Relaxed surfaces of Ge16BiTe15 (R-3m)

Miller indices refer to the conventional cell with roughly a = 16.0 Å, c = 24.9 Å. A slab's termination, or an adsorbate's site, needn't be the most stable one. Unless it was free, the lattice is the bulk crystal's, which may come from another functional.

A (0001) slab (4 Bi, 64 Ge and 60 Te atoms), relaxed in r2SCAN+rVV10:
128
Lattice="15.9445 0 0 -7.9722 13.8083 0 0 0 27.9279" pbc="T T F"
Bi 0 0 7.223
Te 3.988 0.006 7.443
Te 7.972 0.002 7.432
Te 11.956 0.006 7.443
Te 1.999 3.451 7.443
Te 5.981 3.453 7.448
Te 9.964 3.453 7.448
Te 13.945 3.451 7.443
Te 0 6.887 7.447
Te 3.988 6.903 7.432
Te 7.972 6.902 7.448
Te 11.956 6.903 7.432
Te -2.008 10.365 7.447
Te 2.008 10.365 7.447
Te 5.983 10.352 7.443
Te 9.961 10.352 7.443
Ge 1.932 1.115 8.88
Ge 5.982 1.141 8.923
Ge 9.963 1.141 8.923
Ge 14.013 1.115 8.88
Ge 3.979 4.61 8.923
Ge 7.972 4.603 8.929
Ge 11.966 4.61 8.923
Ge -1.986 8.059 8.911
Ge 1.986 8.059 8.911
Ge 5.969 8.057 8.923
Ge 9.975 8.057 8.923
Ge 0 11.499 8.911
Ge 7.972 11.578 8.88
Ge 0 4.541 8.958
Ge -4.04 11.538 8.958
Ge 4.04 11.538 8.958
Ge 3.931 2.27 10.738
Ge 12.013 2.27 10.738
Ge 7.972 9.269 10.738
Ge 0 2.232 10.82
Ge 7.972 2.311 10.792
Ge 5.988 5.749 10.792
Ge 9.957 5.749 10.792
Ge -2.006 5.752 10.773
Ge 2.006 5.752 10.773
Ge -3.994 9.195 10.773
Ge 0 9.206 10.771
Ge 3.994 9.195 10.773
Ge -6.039 12.692 10.82
Ge -1.988 12.669 10.773
Ge 1.988 12.669 10.773
Ge 6.039 12.692 10.82
Te 7.972 0 12.269
Te 5.963 3.443 12.258
Te 9.981 3.443 12.258
Te -1.989 3.459 12.253
Te 1.989 3.459 12.253
Te -3.986 6.904 12.269
Te 0 6.903 12.252
Te 3.986 6.904 12.269
Te 7.972 6.923 12.258
Te -5.971 10.356 12.253
Te -1.994 10.357 12.252
Te 1.994 10.357 12.252
Te 5.971 10.356 12.253
Te -3.982 13.801 12.253
Te 3.982 13.801 12.253
Bi 0 0 12.48
Bi 0 9.206 15.448
Te 0 2.302 15.676
Te 3.986 2.301 15.659
Te 7.972 2.283 15.67
Te 11.958 2.301 15.659
Te -1.989 5.746 15.675
Te 1.989 5.746 15.675
Te 5.963 5.763 15.67
Te 9.981 5.763 15.67
Te -3.99 9.212 15.675
Te 3.99 9.212 15.675
Te 7.972 9.205 15.659
Te -5.979 12.657 15.676
Te -2.001 12.658 15.675
Te 2.001 12.658 15.675
Te 5.979 12.657 15.676
Ge 5.988 3.457 17.136
Ge 9.957 3.457 17.136
Ge 7.972 6.894 17.136
Ge 0 6.974 17.108
Ge -1.933 10.322 17.108
Ge 1.933 10.322 17.108
Ge 0 0 17.157
Ge 3.994 0.01 17.155
Ge 11.951 0.01 17.155
Ge 2.006 3.454 17.155
Ge 13.939 3.454 17.155
Ge -3.931 6.936 17.19
Ge 3.931 6.936 17.19
Ge 5.984 10.344 17.155
Ge 9.96 10.344 17.155
Ge 0 13.745 17.19
Ge 1.986 1.147 19.017
Ge 5.969 1.148 19.005
Ge 9.975 1.148 19.005
Ge 13.958 1.147 19.017
Ge 3.979 4.595 19.005
Ge 7.972 4.603 18.999
Ge 11.966 4.595 19.005
Ge 0 4.665 18.97
Ge -1.932 8.09 19.048
Ge 1.932 8.09 19.048
Ge 5.982 8.065 19.005
Ge 9.963 8.065 19.005
Ge 0 11.436 19.048
Ge -3.932 11.476 18.97
Ge 3.932 11.476 18.97
Ge 7.972 11.515 19.017
Te 0 2.319 20.481
Te 3.988 2.303 20.496
Te 7.972 2.303 20.48
Te 11.956 2.303 20.496
Te -1.999 5.755 20.485
Te 1.999 5.755 20.485
Te 5.981 5.753 20.48
Te 9.964 5.753 20.48
Te -3.988 9.2 20.485
Te 3.988 9.2 20.485
Te 7.972 9.203 20.496
Te -5.964 12.649 20.481
Te 5.964 12.649 20.481
Te -1.989 12.662 20.485
Te 1.989 12.662 20.485
Bi 0 9.206 20.705
